Relaxed structures from a DFT study of interstitial H near the interface of amorphous HfO2 on amorphous InGaZn4O7

They can include metastable forms and reference structures, such as a clean host or a free molecule. Learned potentials proposed many of the starting structures, and made any amorphous part.

A periodic cell (Ga11HHf40In11O157Zn44, charge +1), relaxed in r2SCAN:
264
Lattice="11 0 0 0 11 0 0 0 26.5684" pbc="T T T"
O 4.386 8.609 0.148
O 10.94 7.114 0.557
O 2.944 6.472 0.674
In 1.466 2.513 0.852
O 6.768 8.969 0.924
O 9.712 9.494 0.88
Zn 7.333 7.109 1.118
Zn 0.146 10.786 1.06
O 6.17 5.549 1.317
Zn 5.894 1.795 1.44
O 1.278 4.473 1.487
Zn 2.856 8.364 1.461
O 1.864 9.967 1.454
O 5.166 10.979 1.529
In 7.986 10.512 1.591
O 10.851 1.571 2.027
Zn 4.422 6.011 1.978
Zn 3.319 0.058 2.154
Zn 10.162 7.927 2.181
O 7.79 1.445 2.312
O 2.62 1.857 2.481
Zn 5.532 9.144 2.513
O 5.39 3.248 2.583
O 8.896 4.128 2.673
Zn 6.921 4.366 2.694
Ga 9.292 2.363 2.772
O 8.418 7.258 2.788
O 4.235 7.801 2.881
Zn 1.466 5.179 3.228
O 3.445 5.421 3.619
O 7.043 9.96 3.585
Zn 0.977 1.843 3.718
In 3.727 3.215 3.741
O 0.108 6.514 3.656
O 10.249 9.18 3.914
O 3.987 10.58 4.011
In 9.044 5.708 4.119
Zn 5.785 0.244 4.378
O 1.712 3.525 4.449
Zn 8.2 8.677 4.433
O 9.948 1.883 4.514
O 7.09 4.885 4.621
Ga 3.614 7.054 4.601
O 2.183 8.36 4.572
Zn 10.127 10.947 4.716
Ga 0.396 7.964 4.769
O 5.025 2.063 5.033
O 1.266 0.303 5.091
Ga 2.732 10.037 5.169
Zn 6.361 3.367 5.463
O 8.268 7.204 5.673
O 5.038 7.385 5.722
Zn 1.039 4.69 5.918
O 10.043 4.965 5.867
Zn 9.553 3.071 6.099
Zn 6.524 6.15 6.084
O 8.898 10.418 6.12
O 2.365 6.103 6.26
O 6.004 10.852 6.387
Ga 1.182 1.354 6.64
O 0.087 7.949 6.579
O 7.76 2.433 6.738
Zn 5.364 8.994 6.733
Zn 4.669 1.308 6.766
Ga 7.682 0.517 6.939
O 0.444 2.99 6.926
O 5.355 4.514 6.869
O 3.28 9.5 6.891
In 9.463 6.58 7.32
O 2.851 1.144 7.409
Zn 3.708 5.305 7.438
Zn 10.184 9.572 7.366
Zn 1.988 7.677 7.537
O 0.143 0.274 7.723
O 7.63 5.536 7.979
O 6.349 8.36 8.35
In 6.589 3.662 8.404
O 5.234 2.031 8.501
Ga 2.648 10.469 8.471
Zn 0.636 3.89 8.707
O 10.698 5.588 8.727
O 7.702 0.284 8.756
O 2.602 4.151 8.844
O 3.503 6.912 8.825
O 9.403 8.396 8.76
O 1.487 9.068 8.879
Zn 3.317 2.368 9.191
Ga 0.237 0.934 9.448
Zn 4.624 8.383 9.429
Zn 5.746 0.552 9.61
In 6.716 6.477 9.595
O 4.192 10.272 9.598
O 2.04 0.79 9.846
O 10.661 2.606 9.803
In 7.706 9.357 9.796
O 5.337 4.905 10.029
In 10.944 8.944 10.313
Zn 8.255 1.367 10.427
O 7.358 3.132 10.407
In 3.279 5.517 10.392
Ga 10.256 5.924 10.448
O 10.111 10.885 10.399
O 8.41 6.138 10.874
O 6.017 8.009 10.855
O 4.06 2.127 11.038
O 0.5 7.11 11.124
O 6.888 10.995 11.098
Zn 5.564 3.369 11.352
In 3.328 0.003 11.525
O 8.924 8.882 11.503
Zn 8.389 4.283 11.632
O 10.383 4.557 11.711
Zn 10.735 2.637 11.757
O 1.595 9.8 11.941
O 2.241 4.612 11.997
O 3.714 6.857 12.134
Zn 2.069 7.958 12.171
Zn 9.403 10.638 12.246
O 9.056 1.605 12.297
Zn 2.694 2.686 12.352
Zn 8.308 7.391 12.537
Ga 5.168 7.958 12.569
O 4.695 9.752 12.623
Zn 6.377 10.804 12.945
O 0.982 1.843 12.967
Zn 0.514 5.519 13.004
O 5.161 4.047 13.174
O 6.558 7.043 13.413
O 3.68 0.979 13.459
Zn 3.507 5.151 13.454
O 8.2 4.121 13.569
Zn 1.028 10.888 13.673
O 6.511 1.647 13.788
O 1.406 7.141 13.796
Ga 8.25 2.285 13.869
O 9.558 6.662 13.87
O 10.206 9.982 13.879
Zn 6.511 5.114 13.975
O 2.923 3.276 14.324
Zn 10.732 8.131 14.337
O 7.135 9.602 14.296
Zn 4.098 10.325 14.589
Hf 4.77 2.282 14.673
O 0.028 4.376 14.68
O 4.508 8.158 14.711
O 2.2 9.776 14.878
Hf 1.134 2.703 14.97
O 9.32 1.551 15.177
H 1.923 5.389 15.319
Hf 9.287 5.269 15.353
Hf 2.588 7.859 15.413
Hf 8.737 10.338 15.369
O 2.837 5.698 15.466
Hf 6.514 7.861 15.518
O 0.974 0.869 15.598
O 7.26 5.914 15.632
O 4.759 0.705 16.007
O 5.03 3.787 16.071
O 8.477 8.354 16.093
O 8.194 3.766 16.222
O 0.643 7.989 16.154
O 7.524 0.477 16.527
O 10.224 10.028 16.64
O 1.853 3.319 16.791
Hf 1.282 10.319 16.896
O 5.25 6.521 16.969
O 5.869 9.084 17.008
O 9.825 6.046 17.119
Hf 8.73 2.068 17.224
O 2.893 8.805 17.205
Hf 3.402 4.61 17.297
Hf 6.6 4.702 17.375
Hf 10.093 8.05 17.476
Hf 5.838 0.08 17.668
O 10.251 3.534 18.045
O 1.945 0.722 18.094
Hf 4.464 7.915 18.2
O 10.162 1.049 18.297
O 7.234 2.86 18.318
O 2.967 6.256 18.38
Hf 0.895 2.325 18.521
O 4.921 4.263 18.574
O 7.671 5.802 18.709
O 0.316 9.412 18.656
O 8.733 8.665 18.91
O 7.497 0.296 18.99
O 4.732 9.878 18.964
O 5.079 1.488 19.211
O 2.353 3.822 19.181
Hf 9.553 5.113 19.19
O 0.281 6.859 19.328
Hf 9.358 10.603 19.572
O 5.623 7.417 19.835
Hf 1.815 5.68 20.142
Hf 4.189 3.212 20.159
Hf 7.207 1.983 20.319
Hf 7.652 7.708 20.319
O 8.65 3.631 20.364
Hf 1.054 8.774 20.391
O 0.638 2.01 20.517
O 2.383 10.313 20.565
Hf 4.345 10.957 20.561
O 10.944 4.671 20.727
O 2.722 7.566 20.679
O 8.982 1.122 20.841
O 8.96 6.398 20.936
O 5.906 3.405 21.13
O 10.869 10.347 21.062
O 3.335 1.656 21.215
O 3.551 4.976 21.221
O 8.349 9.514 21.278
O 6.158 0.512 21.424
Hf 10.008 2.744 21.578
Hf 4.683 7.372 21.689
Hf 1.572 0.712 21.859
O 4.691 9.44 21.901
O 10.946 7.98 22.065
O 6.696 7.997 22.174
O 1.386 5.921 22.335
Hf 10.192 5.907 22.499
O 5.752 5.879 22.637
O 7.863 2.538 22.669
Hf 6.57 10.051 22.739
O 10.825 1.156 22.945
Hf 9.881 9.863 22.861
O 1.72 3.233 22.954
Hf 6.545 4.066 22.995
O 1.617 9.721 23.016
O 10.292 3.949 23.204
Hf 2.936 4.659 23.175
O 3.567 7.267 23.379
O 8.269 5.486 23.457
Hf 1.539 7.705 23.464
O 4.618 3.475 23.636
O 8.275 10.883 23.558
O 2.348 0.983 23.802
O 8.834 8.257 23.78
Hf 7.097 7.079 24.109
O 5.723 0.584 24.226
Hf 0.533 2.459 24.499
O 10.948 6.724 24.478
O 6.044 8.886 24.518
Hf 7.755 1.5 24.666
O 10.765 9.683 24.753
Hf 4.058 1.877 24.862
Zn 9.138 4.135 24.914
O 2.445 5.672 24.878
O 7.181 3.57 24.984
Hf 1.834 10.423 25.029
O 9.542 2.089 25.114
O 5.588 6.101 25.254
O 2.139 8.402 25.287
Hf 3.901 7.152 25.491
O 2.396 2.914 25.586
O 10.982 4.102 25.744
Hf 9.841 8.1 25.652
O 3.662 0.022 25.773
O 8.175 7.009 25.918
O 0.811 0.885 26.061
Hf 5.554 10.176 26.08
O 7.285 0.378 26.317
Zn 5.902 4.394 26.278
O 5.11 2.593 26.381
Hf 1.082 5.64 26.423

A periodic cell (Ga11HHf40In11O157Zn44, charge +1), relaxed in r2SCAN:
264
Lattice="11 0 0 0 11 0 0 0 26.5684" pbc="T T T"
O 4.372 8.602 0.138
O 10.95 7.102 0.557
O 2.938 6.46 0.659
In 1.488 2.512 0.83
O 6.756 8.959 0.934
O 9.71 9.483 0.901
Zn 7.335 7.104 1.132
Zn 0.136 10.789 1.06
O 6.172 5.539 1.317
Zn 5.901 1.786 1.435
O 1.859 9.962 1.433
O 1.29 4.466 1.459
Zn 2.85 8.355 1.458
O 5.169 10.973 1.535
In 7.981 10.5 1.599
O 10.865 1.573 2.02
Zn 4.425 6.011 1.971
Zn 3.317 0.047 2.143
Zn 10.171 7.918 2.188
O 7.803 1.436 2.313
O 2.634 1.855 2.461
Zn 5.528 9.137 2.535
O 5.417 3.232 2.594
O 8.913 4.123 2.675
Zn 6.939 4.364 2.691
Ga 9.305 2.357 2.77
O 8.427 7.251 2.793
O 4.226 7.793 2.875
Zn 1.473 5.169 3.204
O 3.453 5.41 3.606
O 7.046 9.951 3.591
Zn 0.99 1.838 3.706
In 3.739 3.209 3.732
O 0.124 6.508 3.651
O 10.265 9.174 3.918
O 3.993 10.573 4
In 9.06 5.705 4.125
Zn 5.788 0.245 4.375
O 1.722 3.52 4.433
O 9.966 1.878 4.512
Zn 8.217 8.683 4.45
O 7.107 4.885 4.617
Ga 3.615 7.036 4.609
O 2.195 8.357 4.572
Zn 10.151 10.942 4.717
Ga 0.41 7.956 4.771
O 5.028 2.058 5.035
O 1.284 0.305 5.091
Ga 2.746 10.032 5.168
Zn 6.371 3.363 5.445
O 8.294 7.199 5.678
O 5.057 7.384 5.706
Zn 1.065 4.688 5.907
O 10.068 4.966 5.871
Zn 9.578 3.07 6.095
Zn 6.545 6.152 6.08
O 8.912 10.401 6.109
O 2.398 6.1 6.243
O 6.015 10.847 6.38
Ga 1.201 1.357 6.64
O 0.112 7.944 6.583
O 7.779 2.426 6.72
Zn 5.38 8.985 6.733
Zn 4.689 1.308 6.775
Ga 7.697 0.508 6.923
O 0.472 2.999 6.929
O 5.374 4.512 6.857
O 3.294 9.493 6.889
In 9.491 6.577 7.331
O 2.869 1.139 7.409
Zn 3.734 5.307 7.442
Zn 10.211 9.575 7.367
Zn 2.013 7.687 7.533
O 0.136 0.297 7.717
O 7.657 5.532 7.969
O 6.371 8.351 8.344
In 6.617 3.657 8.378
O 5.255 2.03 8.509
Ga 2.675 10.466 8.474
O 7.715 0.281 8.738
Zn 0.655 3.903 8.713
O 10.71 5.594 8.763
O 3.52 6.92 8.809
O 9.424 8.398 8.756
O 2.624 4.157 8.854
O 1.49 9.081 8.873
Zn 3.331 2.366 9.198
Ga 0.26 0.944 9.448
Zn 4.661 8.372 9.437
Zn 5.781 0.542 9.611
In 6.758 6.46 9.596
O 4.223 10.264 9.592
O 2.059 0.778 9.841
O 10.711 2.619 9.834
In 7.734 9.353 9.789
O 5.353 4.91 10.005
In 10.952 8.953 10.316
Zn 8.305 1.387 10.388
O 7.405 3.145 10.371
In 3.303 5.535 10.388
O 10.11 10.896 10.375
Ga 10.287 5.925 10.496
O 8.433 6.125 10.901
O 6.082 7.999 10.854
O 4.072 2.106 11.038
O 6.958 0.003 11.095
O 0.529 7.13 11.14
Zn 5.607 3.339 11.289
In 3.357 -0.001 11.524
O 8.951 8.875 11.507
Zn 8.412 4.27 11.664
Zn 10.795 2.656 11.796
O 10.422 4.579 11.769
O 2.295 4.625 12.028
O 1.612 9.824 11.962
O 3.712 6.945 12.067
Zn 2.063 7.979 12.181
Zn 9.371 10.678 12.213
O 9.089 1.666 12.276
Zn 2.754 2.683 12.398
Zn 8.272 7.396 12.546
Ga 5.2 7.972 12.554
O 4.772 9.771 12.578
Zn 6.433 10.788 12.945
O 1.039 1.857 13.014
O 5.211 3.954 13.085
Zn 0.63 5.466 13.075
Zn 3.618 5.135 13.407
O 3.684 0.95 13.475
O 6.532 7.041 13.464
O 8.174 4.117 13.599
Zn 1.084 10.885 13.711
O 6.566 1.588 13.8
O 10.202 10.098 13.83
Ga 8.288 2.266 13.869
O 9.534 6.751 13.924
O 1.345 7.213 13.858
Zn 6.415 5.063 14.084
Zn 10.723 8.244 14.234
O 7.319 9.617 14.29
O 2.983 3.272 14.401
O 10.966 4.256 14.611
Zn 4.091 10.31 14.607
Hf 4.836 2.258 14.655
O 4.597 8.349 14.757
O 2.2 9.695 14.931
Hf 1.19 2.708 15.017
O 3.726 5.892 15.127
O 9.31 1.499 15.197
Hf 9.289 5.241 15.268
Hf 2.716 7.66 15.348
Hf 8.812 10.234 15.41
Hf 6.502 7.839 15.592
O 0.976 0.856 15.664
O 7.301 5.923 15.659
O 5.255 3.811 15.915
O 4.789 0.722 16.024
O 10.8 9.12 16.134
O 8.254 3.764 16.247
O 8.413 8.426 16.32
O 1.697 6.135 16.395
O 7.588 0.361 16.568
O 1.949 3.351 16.829
Hf 3.399 4.87 16.925
H 0.849 6.028 16.855
Hf 1.447 10.296 16.919
O 10.01 6.024 17.012
O 5.356 6.576 17.045
O 5.845 9.099 17.053
Hf 8.742 2.031 17.194
O 2.797 8.672 17.18
Hf 6.606 4.662 17.362
Hf 10.055 7.943 17.62
Hf 5.843 0.058 17.674
O 2.043 0.719 18.143
O 10.152 0.786 18.061
O 10.234 3.398 18.119
O 7.239 2.832 18.313
Hf 4.454 7.907 18.259
O 4.806 4.208 18.362
Hf 0.977 2.328 18.516
O 3.144 6.227 18.545
O 0.31 9.402 18.577
O 7.75 5.815 18.652
O 4.625 9.901 18.947
O 7.447 0.251 19.038
O 8.767 8.665 18.962
O 5.096 1.49 19.221
Hf 9.518 5.022 19.24
O 2.212 3.785 19.347
O 0.27 6.85 19.27
Hf 9.332 10.63 19.588
O 5.648 7.443 19.867
Hf 4.157 3.247 20.02
Hf 1.836 5.667 20.154
Hf 7.146 1.976 20.321
O 8.596 3.646 20.4
Hf 7.65 7.724 20.377
Hf 1.032 8.791 20.381
O 0.547 1.944 20.474
O 2.353 10.316 20.607
Hf 4.321 10.98 20.565
O 8.966 1.166 20.784
O 10.895 4.674 20.775
O 2.672 7.587 20.765
O 8.937 6.383 20.948
O 10.824 10.325 21.05
O 3.297 1.685 21.143
O 5.86 3.438 21.072
O 3.557 4.981 21.241
O 8.307 9.524 21.301
O 6.122 0.531 21.453
Hf 9.991 2.748 21.591
Hf 4.67 7.352 21.708
Hf 1.554 0.754 21.858
O 4.697 9.436 21.879
O 10.948 7.939 22.027
O 6.687 7.981 22.211
O 1.385 5.87 22.35
Hf 10.171 5.903 22.52
O 7.83 2.522 22.652
O 5.744 5.87 22.658
Hf 6.56 10.044 22.741
O 10.789 1.144 22.946
O 1.648 3.13 22.874
Hf 9.902 9.846 22.894
Hf 6.501 4.043 22.967
O 1.488 9.716 23.029
O 10.265 3.936 23.231
Hf 2.874 4.556 23.155
O 3.594 7.338 23.404
Hf 1.56 7.681 23.427
O 8.258 5.476 23.468
O 4.593 3.432 23.609
O 8.276 10.873 23.559
O 2.382 0.929 23.782
O 8.865 8.225 23.775
Hf 7.096 7.067 24.131
O 5.712 0.576 24.239
Hf 0.479 2.451 24.507
O 10.968 6.725 24.474
O 6.072 8.893 24.532
Hf 7.734 1.484 24.664
O 2.456 5.653 24.836
O 10.716 9.725 24.815
Hf 4.052 1.845 24.864
Zn 9.097 4.135 24.924
O 7.144 3.552 24.967
Hf 1.811 10.407 25.032
O 9.513 2.085 25.134
O 5.59 6.103 25.272
O 2.108 8.387 25.272
O 2.369 2.928 25.516
Hf 3.895 7.14 25.486
O 10.958 4.105 25.739
Hf 9.853 8.092 25.665
O 3.646 0.012 25.792
O 8.182 7.01 25.932
O 0.81 0.897 26.057
Hf 5.546 10.165 26.093
O 7.274 0.379 26.326
Zn 5.887 4.383 26.28
O 5.071 2.594 26.394
Hf 1.086 5.637 26.393

A periodic cell (Ga11HHf40In11O157Zn44, charge +1), relaxed in r2SCAN:
264
Lattice="11 0 0 0 11 0 0 0 26.5684" pbc="T T T"
O 4.392 8.59 0.132
O 10.95 7.088 0.544
O 2.955 6.452 0.659
In 1.469 2.494 0.846
O 6.773 8.95 0.922
O 9.723 9.469 0.875
Zn 7.343 7.092 1.118
Zn 0.154 10.766 1.06
O 6.181 5.529 1.311
Zn 5.904 1.777 1.435
O 1.875 9.95 1.446
O 1.29 4.457 1.478
Zn 2.87 8.348 1.451
O 5.172 10.962 1.516
In 7.997 10.491 1.586
O 10.861 1.552 2.027
Zn 4.435 6 1.971
Zn 3.328 0.044 2.15
Zn 10.178 7.905 2.177
O 7.806 1.427 2.304
O 2.63 1.845 2.475
Zn 5.542 9.134 2.517
O 5.409 3.227 2.584
O 8.908 4.113 2.681
Zn 6.934 4.355 2.696
Ga 9.303 2.347 2.775
O 8.433 7.244 2.784
O 4.244 7.788 2.872
Zn 1.479 5.168 3.219
O 3.459 5.411 3.614
O 0.126 6.509 3.649
O 7.054 9.949 3.583
Zn 0.991 1.834 3.715
In 3.74 3.203 3.736
O 10.268 9.173 3.909
O 4.004 10.572 4.005
In 9.058 5.701 4.123
Zn 5.8 0.24 4.378
O 1.726 3.518 4.444
Zn 8.22 8.675 4.438
O 9.968 1.876 4.518
O 7.1 4.885 4.621
Ga 3.631 7.042 4.602
O 2.205 8.354 4.576
Zn 10.153 10.938 4.718
Ga 0.416 7.959 4.765
O 5.038 2.061 5.038
O 1.288 0.299 5.094
Ga 2.754 10.031 5.172
Zn 6.373 3.368 5.465
O 8.291 7.198 5.673
O 5.062 7.387 5.711
Zn 1.067 4.691 5.916
O 10.068 4.966 5.869
Zn 9.581 3.071 6.101
Zn 6.543 6.152 6.088
O 8.918 10.406 6.115
O 2.396 6.097 6.269
O 6.024 10.852 6.383
Ga 1.207 1.361 6.639
O 0.113 7.947 6.576
O 7.782 2.432 6.733
Zn 5.386 8.992 6.731
Zn 4.695 1.311 6.778
Ga 7.705 0.515 6.928
O 0.478 3.002 6.934
O 5.369 4.516 6.878
O 3.309 9.499 6.893
In 9.489 6.583 7.326
O 2.874 1.144 7.408
Zn 10.223 9.579 7.366
Zn 3.728 5.309 7.478
Zn 2.008 7.678 7.544
O 0.142 0.303 7.716
O 7.655 5.535 7.98
O 6.37 8.354 8.343
In 6.61 3.662 8.4
O 5.252 2.03 8.519
Ga 2.68 10.473 8.473
O 7.713 0.287 8.746
Zn 0.664 3.908 8.715
O 10.712 5.596 8.75
O 9.429 8.4 8.749
O 3.511 6.913 8.846
O 2.627 4.162 8.894
O 1.492 9.091 8.863
Zn 3.337 2.371 9.211
Ga 0.265 0.952 9.444
Zn 4.655 8.373 9.429
Zn 5.784 0.543 9.617
In 6.76 6.465 9.61
O 4.225 10.269 9.601
O 2.067 0.795 9.841
O 10.7 2.625 9.822
In 7.735 9.353 9.778
O 5.357 4.915 10.04
In 10.961 8.962 10.315
Zn 8.293 1.391 10.395
O 7.389 3.148 10.395
In 3.307 5.532 10.445
O 10.117 10.902 10.369
Ga 10.297 5.936 10.481
O 6.066 8.007 10.85
O 8.444 6.133 10.904
O 4.08 2.122 11.062
O 0.544 7.134 11.122
O 6.954 10.997 11.106
Zn 5.594 3.367 11.341
In 3.368 0.004 11.529
O 8.952 8.875 11.485
Zn 8.437 4.271 11.646
Zn 10.786 2.665 11.778
O 10.436 4.59 11.759
O 1.626 9.833 11.942
O 2.294 4.633 12.088
O 3.726 6.913 12.126
Zn 2.093 7.992 12.164
Zn 9.356 10.68 12.192
O 9.084 1.67 12.275
Zn 2.74 2.693 12.395
Zn 8.326 7.409 12.558
Ga 5.208 7.961 12.552
O 4.764 9.757 12.614
O 1.02 1.864 12.998
Zn 6.439 10.779 12.96
Zn 0.596 5.522 13.079
O 5.176 4.004 13.158
O 6.567 7.044 13.439
O 3.695 0.935 13.48
O 8.207 4.121 13.584
Zn 3.54 5.124 13.578
Zn 1.054 10.902 13.691
O 6.562 1.608 13.798
O 1.371 7.247 13.813
O 10.199 10.079 13.787
Ga 8.291 2.272 13.876
Zn 6.491 5.096 13.977
O 9.555 6.75 13.957
Zn 10.756 8.248 14.292
O 7.293 9.589 14.29
O 2.974 3.219 14.402
Zn 4.08 10.28 14.598
Hf 4.823 2.234 14.672
O 10.973 4.336 14.66
O 4.57 8.246 14.748
O 2.148 9.718 14.918
Hf 1.156 2.731 14.991
O 9.331 1.499 15.188
Hf 9.263 5.249 15.326
O 3.173 5.776 15.378
Hf 2.673 7.738 15.385
Hf 8.83 10.248 15.395
O 7.263 5.884 15.634
Hf 6.534 7.832 15.57
O 1.003 0.906 15.661
O 4.796 0.68 16.017
O 5.133 3.764 16.022
O 8.208 3.721 16.214
O 8.452 8.355 16.247
O 10.644 9.456 16.193
O 0.839 7.173 16.396
H 0.81 6.219 16.536
O 7.607 0.353 16.57
O 1.826 3.413 16.818
Hf 1.429 10.358 16.936
O 5.348 6.548 17.012
O 5.867 9.074 17.035
Hf 3.438 4.673 17.09
Hf 8.754 2.026 17.206
O 9.76 5.929 17.18
O 2.877 8.795 17.172
Hf 6.612 4.664 17.381
Hf 10.152 7.931 17.516
Hf 5.864 0.041 17.675
O 2.067 0.776 18.135
O 10.198 0.809 18.094
O 10.197 3.391 18.13
Hf 4.458 7.901 18.214
O 7.252 2.814 18.319
O 2.988 6.222 18.324
Hf 0.938 2.33 18.523
O 4.885 4.231 18.49
O 0.359 9.393 18.569
O 7.632 5.778 18.766
O 8.827 8.61 18.933
O 7.477 0.232 19.028
O 4.693 9.875 18.951
O 5.103 1.471 19.222
Hf 9.491 5.048 19.233
O 2.293 3.783 19.26
O 0.293 6.858 19.32
Hf 9.354 10.582 19.569
O 5.628 7.42 19.829
Hf 4.177 3.202 20.091
Hf 1.825 5.649 20.12
Hf 7.179 1.952 20.324
Hf 7.657 7.679 20.31
O 8.601 3.63 20.414
Hf 1.054 8.744 20.35
O 0.602 1.954 20.488
O 2.736 7.554 20.627
O 2.376 10.284 20.56
Hf 4.339 10.944 20.56
O 10.927 4.648 20.729
O 8.998 1.134 20.773
O 8.968 6.379 20.939
O 10.859 10.307 21.034
O 5.881 3.388 21.111
O 3.318 1.642 21.184
O 3.575 4.992 21.195
O 8.332 9.495 21.273
O 6.147 0.493 21.438
Hf 10.008 2.728 21.577
Hf 4.684 7.335 21.675
Hf 1.569 0.69 21.845
O 4.697 9.411 21.884
O 10.959 7.955 22.044
O 6.701 7.955 22.165
O 1.397 5.904 22.311
Hf 10.197 5.888 22.504
O 5.747 5.847 22.641
O 7.853 2.49 22.655
Hf 6.573 10.013 22.727
O 10.82 1.142 22.922
O 1.722 3.218 22.932
Hf 9.887 9.82 22.852
Hf 6.543 4.031 22.975
O 1.601 9.709 23.011
Hf 2.948 4.639 23.147
O 10.297 3.927 23.206
O 8.27 5.454 23.449
O 3.569 7.259 23.364
Hf 1.544 7.688 23.449
O 8.283 10.847 23.547
O 4.62 3.447 23.625
O 2.342 0.968 23.791
O 8.852 8.211 23.759
Hf 7.1 7.046 24.102
O 5.728 0.558 24.229
Hf 0.54 2.44 24.487
O 10.961 6.699 24.466
O 6.059 8.861 24.509
Hf 7.761 1.466 24.653
O 10.759 9.661 24.748
Hf 4.061 1.856 24.859
Zn 9.137 4.103 24.912
O 2.457 5.646 24.857
O 7.181 3.538 24.969
Hf 1.833 10.405 25.023
O 9.548 2.064 25.098
O 5.593 6.081 25.252
O 2.138 8.381 25.275
Hf 3.906 7.132 25.478
O 2.397 2.893 25.578
Hf 9.85 8.073 25.648
O 10.987 4.078 25.74
O 3.663 -0.001 25.76
O 8.18 6.99 25.912
O 0.812 0.865 26.055
Hf 5.561 10.156 26.072
O 7.297 0.353 26.311
Zn 5.91 4.371 26.271
O 5.109 2.575 26.379
Hf 1.096 5.616 26.409
